Relaxed structures from a DFT study of these cases:
- the reaction HfCl4 → HfCl3* + Cl* at a full inhibitor layer of 3-hexyne (bound by hexyne → C6H9* + ½ H2; 2.7 per nm²) on bare Cu(111)
- HfCl4 adsorbed on a full inhibitor layer of 3-hexyne (bound by hexyne → C6H9* + ½ H2; 2.7 per nm²), less one molecule per cell, on bare Cu(111)
- HfCl4 adsorbed on a full inhibitor layer of 3-hexyne (bound by hexyne → C6H9* + ½ H2; 2.7 per nm²) on bare Cu(111)

They can include metastable forms and reference structures, such as a clean host or a free molecule. Learned potentials proposed many of the starting structures, and made any amorphous part.

A slab (C24Cl4Cu108H36Hf), relaxed in r2SCAN+rVV10 with the first 54 atoms held:
173
Lattice="13.0813 0 0 -6.5407 11.3288 0 0 0 27.5" pbc="T T F"
Cu 2.907 0 6
Cu 7.267 0 6
Cu 11.628 0 6
Cu 0.727 1.259 6
Cu 5.087 1.259 6
Cu 9.448 1.259 6
Cu -1.454 2.518 6
Cu 2.907 2.518 6
Cu 7.267 2.518 6
Cu 0.727 3.776 6
Cu 5.087 3.776 6
Cu 9.448 3.776 6
Cu -1.454 5.035 6
Cu 2.907 5.035 6
Cu 7.267 5.035 6
Cu -3.634 6.294 6
Cu 0.727 6.294 6
Cu 5.087 6.294 6
Cu -1.454 7.553 6
Cu 2.907 7.553 6
Cu 7.267 7.553 6
Cu -3.634 8.811 6
Cu 0.727 8.811 6
Cu 5.087 8.811 6
Cu -5.814 10.07 6
Cu -1.453 10.07 6
Cu 2.907 10.07 6
Cu 1.454 0 8.055
Cu 5.814 0 8.055
Cu 10.174 0 8.055
Cu -0.727 1.259 8.055
Cu 3.634 1.259 8.055
Cu 7.994 1.259 8.055
Cu 1.454 2.518 8.055
Cu 5.814 2.518 8.055
Cu 10.174 2.518 8.055
Cu -0.727 3.776 8.055
Cu 3.634 3.776 8.055
Cu 7.994 3.776 8.055
Cu -2.907 5.035 8.055
Cu 1.454 5.035 8.055
Cu 5.814 5.035 8.055
Cu -0.727 6.294 8.055
Cu 3.634 6.294 8.055
Cu 7.994 6.294 8.055
Cu -2.907 7.553 8.055
Cu 1.454 7.553 8.055
Cu 5.814 7.553 8.055
Cu -5.087 8.811 8.055
Cu -0.727 8.811 8.055
Cu 3.634 8.811 8.055
Cu -2.907 10.07 8.055
Cu 1.454 10.07 8.055
Cu 5.814 10.07 8.055
Cu 2.142 1.235 10.123
Cu 10.898 1.246 10.12
Cu 6.531 1.272 10.081
Cu -0.002 2.515 10.117
Cu 4.36 2.503 10.081
Cu 8.749 2.498 10.096
Cu 2.177 3.721 10.12
Cu -2.16 3.774 10.133
Cu 6.542 3.79 10.09
Cu -0.002 5.015 10.122
Cu 4.329 5.043 10.132
Cu 8.693 5.038 10.089
Cu -2.178 6.274 10.099
Cu 2.165 6.278 10.08
Cu 6.518 6.295 10.102
Cu -0.005 7.529 10.104
Cu 4.347 7.523 10.103
Cu 8.699 7.546 10.097
Cu -2.178 8.831 10.095
Cu 2.166 8.805 10.071
Cu 6.536 8.773 10.093
Cu 4.369 10.043 10.149
Cu -4.353 10.081 10.108
Cu -0.026 10.082 10.095
Cu -2.192 11.325 10.14
Cu 2.198 11.323 10.102
Cu 6.517 11.3 10.078
Cu 7.289 0.037 12.059
Cu 7.301 2.582 12.078
Cu 5.064 3.782 12.078
Cu 9.422 3.84 12.075
Cu -3.612 6.3 12.104
Cu 0.744 6.384 12.15
Cu 2.892 7.544 12.085
Cu -1.473 7.595 12.094
Cu -3.635 8.802 12.099
Cu 0.684 8.839 12.074
Cu 2.877 10.026 12.111
Cu 7.266 10.007 12.076
Cu 0.606 1.187 12.171
Cu 5.214 1.337 12.167
Cu 9.424 1.262 12.226
Cu 2.932 2.405 12.17
Cu -1.473 2.577 12.177
Cu 0.752 3.66 12.213
Cu 2.83 4.991 12.162
Cu -1.44 5.086 12.239
Cu 7.211 5.088 12.186
Cu 7.346 7.549 12.234
Cu 5.114 8.71 12.176
Cu 5.073 11.188 12.204
Cu -3.763 11.295 12.228
Cu 4.98 6.228 12.265
Cu -1.47 10.065 12.262
C 3.721 1.156 13.645
C 4.665 0.164 13.692
C 10.878 1.195 13.75
C 12.22 1.227 13.685
C 0.101 4.88 13.722
C 1.444 5.09 13.663
C 6.478 6.383 13.724
C 5.709 7.521 13.753
C 9.63 1.18 14.346
C -1.081 5.148 14.382
Cl 2.289 8.985 14.39
H 9.081 5.564 14.457
H 4.977 9.368 14.507
H -0.311 10.312 14.536
C -1.385 10.47 14.471
H 9.24 0.204 14.624
H 9.338 3.302 14.615
H -1.767 4.331 14.589
H 0.967 1.608 14.724
H 2.734 2.724 14.725
H 5.188 3.222 14.758
H 6.868 4.549 14.768
H 3.297 4.867 14.756
C -0.008 1.169 14.943
C 3.468 1.941 14.921
C 2.28 5.236 14.931
C 6.976 5.624 14.942
H -2.213 6.914 14.871
C 5.388 8.408 14.895
H 7.936 2.312 15.035
H -0.456 7.122 14.95
H 0.186 0.109 15.141
C 9.027 2.355 15.062
H 2.385 6.324 15.058
C -1.276 6.427 15.145
H 7.451 9.068 15.07
H -3.266 9.675 15.155
C 8.437 5.9 15.279
H 8.628 6.963 15.424
C 4.727 2.566 15.504
C -2.243 9.813 15.513
H 3.013 1.258 15.651
C 6.629 8.754 15.734
H 5.458 1.801 15.774
H 6.333 5.868 15.793
H -1.836 8.853 15.82
H -0.778 2.902 15.993
H 9.338 2.352 16.115
H 1.523 3.568 16.098
C -0.627 1.836 16.163
C 1.692 4.64 16.201
H 8.734 5.366 16.186
H -1.307 6.231 16.223
H 6.977 7.911 16.327
H 11.496 1.385 16.413
H 4.499 3.16 16.392
Hf 3.65 8.395 16.424
H 6.435 9.577 16.425
H -2.283 10.446 16.409
H 0.742 5.108 16.454
H 0.029 1.723 17.029
H 2.371 4.807 17.037
Cl 1.494 7.821 17.287
Cl 4.001 10.442 17.459
Cl 4.705 6.717 17.691

A slab (C24Cu108H36), relaxed in r2SCAN+rVV10 with the first 54 atoms held:
168
Lattice="13.0813 0 0 -6.5407 11.3288 0 0 0 25" pbc="T T F"
Cu 2.907 0 6
Cu 7.267 0 6
Cu 11.628 0 6
Cu 0.727 1.259 6
Cu 5.087 1.259 6
Cu 9.448 1.259 6
Cu -1.454 2.518 6
Cu 2.907 2.518 6
Cu 7.267 2.518 6
Cu 0.727 3.776 6
Cu 5.087 3.776 6
Cu 9.448 3.776 6
Cu -1.454 5.035 6
Cu 2.907 5.035 6
Cu 7.267 5.035 6
Cu -3.634 6.294 6
Cu 0.727 6.294 6
Cu 5.087 6.294 6
Cu -1.454 7.553 6
Cu 2.907 7.553 6
Cu 7.267 7.553 6
Cu -3.634 8.811 6
Cu 0.727 8.811 6
Cu 5.087 8.811 6
Cu -5.814 10.07 6
Cu -1.453 10.07 6
Cu 2.907 10.07 6
Cu 1.454 0 8.056
Cu 5.814 0 8.056
Cu 10.174 0 8.056
Cu -0.727 1.259 8.056
Cu 3.634 1.259 8.056
Cu 7.994 1.259 8.056
Cu 1.454 2.518 8.056
Cu 5.814 2.518 8.056
Cu 10.174 2.518 8.056
Cu -0.727 3.776 8.056
Cu 3.634 3.776 8.056
Cu 7.994 3.776 8.056
Cu -2.907 5.035 8.056
Cu 1.454 5.035 8.056
Cu 5.814 5.035 8.056
Cu -0.727 6.294 8.056
Cu 3.634 6.294 8.056
Cu 7.994 6.294 8.056
Cu -2.907 7.553 8.056
Cu 1.454 7.553 8.056
Cu 5.814 7.553 8.056
Cu -5.087 8.811 8.056
Cu -0.727 8.811 8.056
Cu 3.634 8.811 8.056
Cu -2.907 10.07 8.056
Cu 1.454 10.07 8.056
Cu 5.814 10.07 8.056
Cu 2.155 1.222 10.132
Cu 6.524 1.242 10.134
Cu 10.892 1.232 10.122
Cu 0.001 2.511 10.099
Cu 4.367 2.494 10.091
Cu 8.736 2.484 10.11
Cu -2.167 3.765 10.116
Cu 2.165 3.751 10.073
Cu 6.54 3.791 10.093
Cu -0.009 5.022 10.135
Cu 4.322 5.035 10.121
Cu 8.693 5.03 10.089
Cu -2.181 6.262 10.088
Cu 2.166 6.278 10.078
Cu 6.514 6.294 10.098
Cu 0.007 7.527 10.097
Cu 4.369 7.54 10.119
Cu 8.711 7.542 10.081
Cu -2.173 8.812 10.07
Cu 2.182 8.816 10.064
Cu 6.532 8.777 10.12
Cu -4.346 10.071 10.089
Cu -0.013 10.085 10.106
Cu -2.168 11.324 10.1
Cu 6.521 11.306 10.084
Cu 8.695 0.013 10.163
Cu 4.384 10.055 10.158
Cu 2.902 2.496 12.084
Cu -1.45 2.57 12.126
Cu 7.269 2.563 12.084
Cu 5.064 3.769 12.091
Cu 9.416 3.814 12.071
Cu -3.597 6.281 12.107
Cu -1.453 7.551 12.068
Cu 2.884 7.562 12.074
Cu -3.617 8.773 12.094
Cu 0.745 8.818 12.07
Cu -5.75 10.041 12.067
Cu 2.895 10.04 12.106
Cu 0.702 1.196 12.171
Cu 5.07 1.349 12.23
Cu 0.747 3.685 12.165
Cu 2.822 5.01 12.169
Cu -1.462 5.058 12.249
Cu 7.23 5.075 12.186
Cu 4.974 6.205 12.215
Cu 0.741 6.395 12.198
Cu 7.383 7.539 12.178
Cu -1.488 9.965 12.163
Cu 5.122 11.216 12.237
Cu -3.594 11.314 12.191
Cu 7.257 0.002 12.275
Cu 9.465 1.247 12.276
Cu 5.099 8.766 12.253
C 5.692 0.023 13.692
C -0.689 1.347 13.689
C 11.047 1.326 13.736
C 0.055 4.952 13.701
C 1.403 5.029 13.665
C 6.582 6.365 13.67
C 5.644 7.359 13.709
C -2.202 11.258 13.668
C 9.817 1.326 14.381
C -1.167 4.987 14.357
C 5.205 8.474 14.403
C 0.338 11.194 14.389
H 9.532 3.458 14.507
H -1.603 4.026 14.61
H 4.139 8.588 14.578
H 0.221 9.059 14.649
H 7.378 0.769 14.713
H 9.492 0.365 14.774
H 0.834 2.325 14.799
H 3.219 4.747 14.79
H 7.953 5.139 14.785
H -1.253 7.104 14.756
H 2.522 7.183 14.839
H 3.211 2.059 14.947
H 5.679 4.061 14.936
H 7.143 9.277 14.877
H -3.962 10.926 14.861
H 0.798 0.605 15.019
C 0.152 1.484 14.953
H 8.127 2.537 15.009
C 9.22 2.547 15.028
C 2.187 5.057 14.97
C 7.053 5.731 14.972
C -2.933 11.263 15.003
H -2.743 6.238 15.133
H 1.772 9.752 15.123
C 0.692 9.928 15.118
C -1.653 6.168 15.155
C 6.121 9.292 15.267
H 5.784 10.327 15.313
C 3.633 1.321 15.637
C 5.99 4.855 15.625
C 2.165 6.457 15.575
H 1.746 4.337 15.671
H 7.338 6.542 15.654
H -2.445 10.535 15.665
H 4.659 1.625 15.858
H 5.107 5.444 15.881
H 1.15 6.746 15.856
H 9.534 2.623 16.078
H -1.34 6.077 16.203
H 0.358 9.98 16.163
C -0.611 1.671 16.258
H -1.166 2.611 16.261
H 6.141 8.903 16.294
H 11.757 0.863 16.434
H 6.372 4.391 16.538
H 2.803 6.514 16.46
H 3.057 1.343 16.565
H 0.087 1.694 17.098

A slab (C24Cl4Cu108H36Hf), relaxed in r2SCAN+rVV10 with the first 54 atoms held:
173
Lattice="13.0813 0 0 -6.5407 11.3288 0 0 0 27.5" pbc="T T F"
Cu 2.907 0 6
Cu 7.267 0 6
Cu 11.628 0 6
Cu 0.727 1.259 6
Cu 5.087 1.259 6
Cu 9.448 1.259 6
Cu -1.454 2.518 6
Cu 2.907 2.518 6
Cu 7.267 2.518 6
Cu 0.727 3.776 6
Cu 5.087 3.776 6
Cu 9.448 3.776 6
Cu -1.454 5.035 6
Cu 2.907 5.035 6
Cu 7.267 5.035 6
Cu -3.634 6.294 6
Cu 0.727 6.294 6
Cu 5.087 6.294 6
Cu -1.454 7.553 6
Cu 2.907 7.553 6
Cu 7.267 7.553 6
Cu -3.634 8.811 6
Cu 0.727 8.811 6
Cu 5.087 8.811 6
Cu -5.814 10.07 6
Cu -1.453 10.07 6
Cu 2.907 10.07 6
Cu 1.454 0 8.055
Cu 5.814 0 8.055
Cu 10.174 0 8.055
Cu -0.727 1.259 8.055
Cu 3.634 1.259 8.055
Cu 7.994 1.259 8.055
Cu 1.454 2.518 8.055
Cu 5.814 2.518 8.055
Cu 10.174 2.518 8.055
Cu -0.727 3.776 8.055
Cu 3.634 3.776 8.055
Cu 7.994 3.776 8.055
Cu -2.907 5.035 8.055
Cu 1.454 5.035 8.055
Cu 5.814 5.035 8.055
Cu -0.727 6.294 8.055
Cu 3.634 6.294 8.055
Cu 7.994 6.294 8.055
Cu -2.907 7.553 8.055
Cu 1.454 7.553 8.055
Cu 5.814 7.553 8.055
Cu -5.087 8.811 8.055
Cu -0.727 8.811 8.055
Cu 3.634 8.811 8.055
Cu -2.907 10.07 8.055
Cu 1.454 10.07 8.055
Cu 5.814 10.07 8.055
Cu 4.35 -0.001 10.139
Cu 2.144 1.241 10.119
Cu 10.9 1.243 10.12
Cu 6.53 1.267 10.082
Cu 0.001 2.521 10.105
Cu 4.361 2.503 10.082
Cu 8.752 2.493 10.099
Cu 2.179 3.728 10.118
Cu -2.161 3.778 10.124
Cu 6.545 3.785 10.091
Cu -0.001 5.023 10.116
Cu 4.331 5.038 10.135
Cu 8.694 5.036 10.084
Cu -2.174 6.278 10.092
Cu 2.17 6.287 10.09
Cu 6.517 6.295 10.097
Cu 0.004 7.548 10.115
Cu 4.338 7.519 10.116
Cu 8.702 7.547 10.093
Cu -2.175 8.836 10.087
Cu 2.169 8.804 10.086
Cu 6.535 8.772 10.082
Cu -4.352 10.085 10.103
Cu -0.017 10.072 10.119
Cu 2.201 11.317 10.107
Cu 6.515 11.301 10.077
Cu 4.37 10.04 10.163
Cu 7.288 0.057 12.062
Cu -1.474 2.582 12.146
Cu 7.308 2.578 12.083
Cu 5.067 3.774 12.082
Cu 9.427 3.836 12.072
Cu -3.606 6.3 12.092
Cu 0.731 6.377 12.133
Cu 2.897 7.538 12.128
Cu -1.478 7.605 12.083
Cu -3.626 8.811 12.087
Cu 0.684 8.852 12.141
Cu 2.9 10.032 12.13
Cu 7.266 10.012 12.061
Cu 0.601 1.204 12.153
Cu 5.209 1.339 12.176
Cu 9.432 1.259 12.237
Cu 2.926 2.419 12.173
Cu 0.747 3.678 12.197
Cu 2.828 4.993 12.179
Cu -1.448 5.084 12.237
Cu 7.225 5.077 12.175
Cu 7.369 7.56 12.216
Cu 5.138 8.684 12.176
Cu 5.082 11.187 12.224
Cu -3.775 11.309 12.223
Cu 4.98 6.207 12.267
Cu -1.49 10.082 12.259
C 3.687 1.186 13.65
C 4.623 0.182 13.692
C 12.22 1.322 13.687
C 0.092 4.915 13.698
C 1.437 5.115 13.674
C 6.56 6.284 13.693
C 5.845 7.46 13.709
C 10.893 1.124 13.769
Cl 2.042 8.874 14.114
C 9.641 1.088 14.355
C -1.097 5.148 14.369
H 6.494 10.141 14.372
H 9.133 5.539 14.508
H -0.397 10.279 14.549
C -1.465 10.468 14.468
H 9.239 0.101 14.578
H -1.73 4.301 14.619
H 9.395 3.196 14.748
H -2.213 6.957 14.746
H 0.57 2.4 14.79
H 2.67 2.717 14.77
H 5.115 3.269 14.791
H 4.561 8.774 14.821
H 0.781 0.685 14.903
C 0.016 1.467 14.919
C 3.423 1.947 14.941
H 6.907 4.525 14.885
H 3.204 4.819 14.875
C 5.54 8.27 14.933
C 2.216 5.277 14.978
C 7.032 5.609 14.958
H -0.471 7.11 14.976
H 7.954 2.222 15.052
C 9.044 2.234 15.126
C -1.323 6.438 15.107
H 2.412 6.353 15.073
H 7.608 8.975 15.107
H -3.39 9.769 15.117
C 6.596 9.375 15.153
C 8.481 5.919 15.302
H 8.654 6.993 15.384
C 4.678 2.581 15.524
C -2.363 9.826 15.486
H 2.99 1.243 15.665
H -2.027 8.825 15.749
H 5.429 1.823 15.758
H 6.371 5.915 15.791
H 1.197 3.73 16.127
H 6.491 9.931 16.105
C -0.72 1.482 16.25
H 9.312 2.156 16.187
C 1.511 4.769 16.231
H 8.77 5.454 16.248
H -1.466 6.253 16.178
H -1.361 2.363 16.329
H 11.73 0.601 16.375
H 4.452 3.144 16.432
H -2.371 10.418 16.41
H 0.625 5.36 16.459
H -0.008 1.512 17.078
H 2.179 4.831 17.088
Hf 5.456 7.922 17.073
Cl 4.437 5.949 17.733
Cl 4.093 9.661 17.807
Cl 7.559 7.947 18.075

A slab (C24Cl4Cu108H36Hf), relaxed in r2SCAN+rVV10 with the first 54 atoms held:
173
Lattice="13.0813 0 0 -6.5407 11.3288 0 0 0 27.5" pbc="T T F"
Cu 2.907 0 6
Cu 7.267 0 6
Cu 11.628 0 6
Cu 0.727 1.259 6
Cu 5.087 1.259 6
Cu 9.448 1.259 6
Cu -1.454 2.518 6
Cu 2.907 2.518 6
Cu 7.267 2.518 6
Cu 0.727 3.776 6
Cu 5.087 3.776 6
Cu 9.448 3.776 6
Cu -1.454 5.035 6
Cu 2.907 5.035 6
Cu 7.267 5.035 6
Cu -3.634 6.294 6
Cu 0.727 6.294 6
Cu 5.087 6.294 6
Cu -1.454 7.553 6
Cu 2.907 7.553 6
Cu 7.267 7.553 6
Cu -3.634 8.811 6
Cu 0.727 8.811 6
Cu 5.087 8.811 6
Cu -5.814 10.07 6
Cu -1.453 10.07 6
Cu 2.907 10.07 6
Cu 1.454 0 8.055
Cu 5.814 0 8.055
Cu 10.174 0 8.055
Cu -0.727 1.259 8.055
Cu 3.634 1.259 8.055
Cu 7.994 1.259 8.055
Cu 1.454 2.518 8.055
Cu 5.814 2.518 8.055
Cu 10.174 2.518 8.055
Cu -0.727 3.776 8.055
Cu 3.634 3.776 8.055
Cu 7.994 3.776 8.055
Cu -2.907 5.035 8.055
Cu 1.454 5.035 8.055
Cu 5.814 5.035 8.055
Cu -0.727 6.294 8.055
Cu 3.634 6.294 8.055
Cu 7.994 6.294 8.055
Cu -2.907 7.553 8.055
Cu 1.454 7.553 8.055
Cu 5.814 7.553 8.055
Cu -5.087 8.811 8.055
Cu -0.727 8.811 8.055
Cu 3.634 8.811 8.055
Cu -2.907 10.07 8.055
Cu 1.454 10.07 8.055
Cu 5.814 10.07 8.055
Cu 2.143 1.24 10.118
Cu 10.9 1.242 10.117
Cu 6.531 1.266 10.082
Cu 0 2.519 10.106
Cu 4.361 2.501 10.082
Cu 8.752 2.492 10.097
Cu 2.178 3.727 10.119
Cu -2.162 3.777 10.123
Cu 6.544 3.784 10.091
Cu -0.001 5.022 10.116
Cu 4.329 5.037 10.136
Cu 8.693 5.036 10.084
Cu -2.174 6.278 10.091
Cu 2.169 6.285 10.091
Cu 6.516 6.294 10.097
Cu 0.004 7.547 10.116
Cu 4.337 7.518 10.115
Cu 8.701 7.547 10.092
Cu -2.176 8.835 10.086
Cu 2.169 8.803 10.086
Cu 6.535 8.772 10.081
Cu -4.352 10.084 10.103
Cu -0.018 10.07 10.12
Cu -2.191 11.327 10.138
Cu 2.2 11.314 10.106
Cu 6.515 11.301 10.078
Cu 4.369 10.039 10.163
Cu 7.286 0.055 12.063
Cu -1.477 2.582 12.145
Cu 7.308 2.577 12.081
Cu 5.067 3.773 12.083
Cu 9.425 3.835 12.071
Cu -3.607 6.299 12.091
Cu 0.731 6.375 12.135
Cu 2.896 7.535 12.129
Cu -1.478 7.604 12.082
Cu -3.627 8.811 12.087
Cu 0.685 8.849 12.144
Cu 2.899 10.028 12.132
Cu 7.267 10.01 12.062
Cu 0.601 1.202 12.158
Cu 5.209 1.338 12.176
Cu 9.432 1.255 12.228
Cu 2.926 2.419 12.17
Cu 0.746 3.675 12.198
Cu 2.826 4.99 12.185
Cu -1.45 5.082 12.233
Cu 7.224 5.076 12.176
Cu 7.369 7.558 12.214
Cu 5.138 8.684 12.171
Cu 5.083 11.186 12.225
Cu -3.775 11.309 12.22
Cu 4.979 6.205 12.267
Cu -1.491 10.081 12.259
C 3.687 1.185 13.646
C 4.627 0.183 13.693
C 12.218 1.325 13.686
C 0.083 4.914 13.694
C 1.429 5.111 13.677
C 6.556 6.288 13.693
C 5.843 7.465 13.704
C 10.889 1.132 13.758
Cl 2.051 8.877 14.121
C 9.635 1.096 14.343
C -1.106 5.153 14.363
H 6.51 10.141 14.362
H 9.129 5.555 14.516
C -1.474 10.469 14.476
H 9.241 0.109 14.58
H -1.74 4.307 14.618
H -0.409 10.264 14.556
H 9.366 3.208 14.699
H -2.211 6.974 14.721
H 0.545 2.415 14.802
H 2.662 2.717 14.755
H 5.103 3.276 14.792
H 4.559 8.79 14.8
H 0.772 0.702 14.92
C -0.001 1.476 14.928
C 3.415 1.948 14.934
H 6.904 4.531 14.886
H 3.197 4.844 14.885
C 5.534 8.282 14.923
H 7.935 2.224 15.02
C 2.198 5.278 14.986
C 7.026 5.615 14.96
H -0.471 7.111 14.976
C 9.025 2.248 15.094
C -1.332 6.447 15.096
H 2.368 6.358 15.089
H 7.605 8.976 15.127
H -3.415 9.83 15.131
C 6.593 9.38 15.152
C 8.473 5.928 15.309
H 8.642 7.003 15.399
C 4.665 2.587 15.523
C -2.384 9.841 15.491
H 2.979 1.245 15.657
H -2.084 8.824 15.735
H 5.417 1.832 15.763
H 6.362 5.921 15.789
H 6.473 9.946 16.096
H 9.294 2.193 16.157
H 1.279 3.681 16.153
C 1.502 4.746 16.234
H -1.492 6.266 16.165
C -0.749 1.488 16.252
H 11.69 2.369 16.326
H 8.76 5.459 16.253
H 11.701 0.606 16.371
H 4.431 3.15 16.429
H 0.564 5.266 16.422
H -2.361 10.418 16.425
H -0.045 1.519 17.087
H 2.138 4.885 17.105
Hf 5.423 7.94 17.064
Cl 4.414 5.961 17.721
Cl 4.049 9.673 17.787
Cl 7.519 7.966 18.081

A slab (C18Cl4Cu108H27Hf), relaxed in r2SCAN+rVV10 with the first 54 atoms held:
158
Lattice="13.0813 0 0 -6.5407 11.3288 0 0 0 25" pbc="T T F"
Cu 2.907 0 6
Cu 7.267 0 6
Cu 11.628 0 6
Cu 0.727 1.259 6
Cu 5.087 1.259 6
Cu 9.448 1.259 6
Cu -1.454 2.518 6
Cu 2.907 2.518 6
Cu 7.267 2.518 6
Cu 0.727 3.776 6
Cu 5.087 3.776 6
Cu 9.448 3.776 6
Cu -1.454 5.035 6
Cu 2.907 5.035 6
Cu 7.267 5.035 6
Cu -3.634 6.294 6
Cu 0.727 6.294 6
Cu 5.087 6.294 6
Cu -1.454 7.553 6
Cu 2.907 7.553 6
Cu 7.267 7.553 6
Cu -3.634 8.811 6
Cu 0.727 8.811 6
Cu 5.087 8.811 6
Cu -5.814 10.07 6
Cu -1.453 10.07 6
Cu 2.907 10.07 6
Cu 1.454 0 8.056
Cu 5.814 0 8.056
Cu 10.174 0 8.056
Cu -0.727 1.259 8.056
Cu 3.634 1.259 8.056
Cu 7.994 1.259 8.056
Cu 1.454 2.518 8.056
Cu 5.814 2.518 8.056
Cu 10.174 2.518 8.056
Cu -0.727 3.776 8.056
Cu 3.634 3.776 8.056
Cu 7.994 3.776 8.056
Cu -2.907 5.035 8.056
Cu 1.454 5.035 8.056
Cu 5.814 5.035 8.056
Cu -0.727 6.294 8.056
Cu 3.634 6.294 8.056
Cu 7.994 6.294 8.056
Cu -2.907 7.553 8.056
Cu 1.454 7.553 8.056
Cu 5.814 7.553 8.056
Cu -5.087 8.811 8.056
Cu -0.727 8.811 8.056
Cu 3.634 8.811 8.056
Cu -2.907 10.07 8.056
Cu 1.454 10.07 8.056
Cu 5.814 10.07 8.056
Cu 8.688 -0.001 10.13
Cu 2.181 1.224 10.133
Cu 6.519 1.244 10.111
Cu 10.896 1.229 10.074
Cu 0.038 2.499 10.093
Cu 4.383 2.527 10.126
Cu 8.751 2.503 10.114
Cu -2.184 3.788 10.093
Cu 2.163 3.758 10.085
Cu 6.547 3.772 10.065
Cu 0.011 5.02 10.096
Cu 4.326 5.037 10.114
Cu 8.715 5.002 10.132
Cu -2.169 6.261 10.087
Cu 2.158 6.29 10.093
Cu 6.532 6.281 10.132
Cu -0.001 7.531 10.1
Cu 4.36 7.521 10.105
Cu 8.688 7.532 10.112
Cu -2.192 8.799 10.089
Cu 2.169 8.815 10.066
Cu 6.544 8.778 10.102
Cu -4.355 10.068 10.103
Cu -0.03 10.082 10.108
Cu 4.36 10.071 10.09
Cu -2.17 11.326 10.1
Cu 6.522 11.323 10.14
Cu -1.43 2.497 12
Cu 7.292 2.51 12.046
Cu 9.478 1.232 12.149
Cu 2.928 2.531 12.081
Cu 2.813 5.028 12.143
Cu -3.595 6.268 12.081
Cu -1.477 7.525 12.097
Cu 2.866 7.589 12.095
Cu -3.666 8.752 12.114
Cu 0.718 8.826 12.071
Cu 5.057 8.818 12.075
Cu -5.792 10.039 12.107
Cu 2.886 10.04 12.1
Cu 7.258 0 12.218
Cu 0.764 1.202 12.222
Cu 5.073 1.36 12.229
Cu 0.73 3.669 12.214
Cu 9.515 3.746 12.231
Cu 5.125 3.848 12.151
Cu -1.369 5.002 12.204
Cu 7.339 4.969 12.154
Cu 4.963 6.322 12.217
Cu 0.703 6.408 12.23
Cu -1.511 9.955 12.18
Cu -3.563 11.297 12.187
Cu 5.099 11.299 12.195
Cu 7.242 7.541 12.27
C 1.429 5.075 13.632
C 5.971 5.023 13.693
C 0.047 5.067 13.723
C -2.078 11.262 13.69
C 5.79 0.163 13.78
C 6.282 6.332 13.788
C 7.028 0.034 14.367
Cl 10.579 0.38 14.367
C 6.854 7.432 14.395
H -2.409 6.184 14.489
H 6.223 8.31 14.522
H 7.607 0.937 14.559
Cl 9.227 3.596 14.632
H 3.347 5.003 14.615
Cl 0.716 1.725 14.695
Hf -1.491 2.812 14.731
H 4.778 3.569 14.746
H -3.973 10.94 14.66
H 2.592 7.344 14.778
H 0.33 9.254 14.784
H 6.496 3.374 14.894
C 5.705 4.133 14.901
C 2.304 5.202 14.865
H 1.978 9.904 14.902
C -2.953 11.22 14.937
C -0.712 4.924 14.981
H 8.6 6.406 15.112
H -4.318 8.17 15.078
C 0.924 10.118 15.091
H 3.52 0.905 15.347
C -1.694 6.04 15.306
C 8.073 7.346 15.269
H -1.175 6.998 15.442
C 2.209 6.596 15.482
H -2.252 9.263 15.548
H 2.008 4.432 15.589
H 1.177 6.859 15.717
H -0.016 4.804 15.827
C -2.419 10.251 15.986
C 5.688 4.851 16.243
H 4.979 5.68 16.243
H -2.258 5.821 16.215
H 0.81 10.251 16.173
H 7.774 7.403 16.323
H 2.798 6.658 16.4
H -1.474 10.6 16.401
H 6.675 5.25 16.478
H -3.134 10.147 16.804
H 5.406 4.159 17.038
Cl 11.387 2.524 17.061
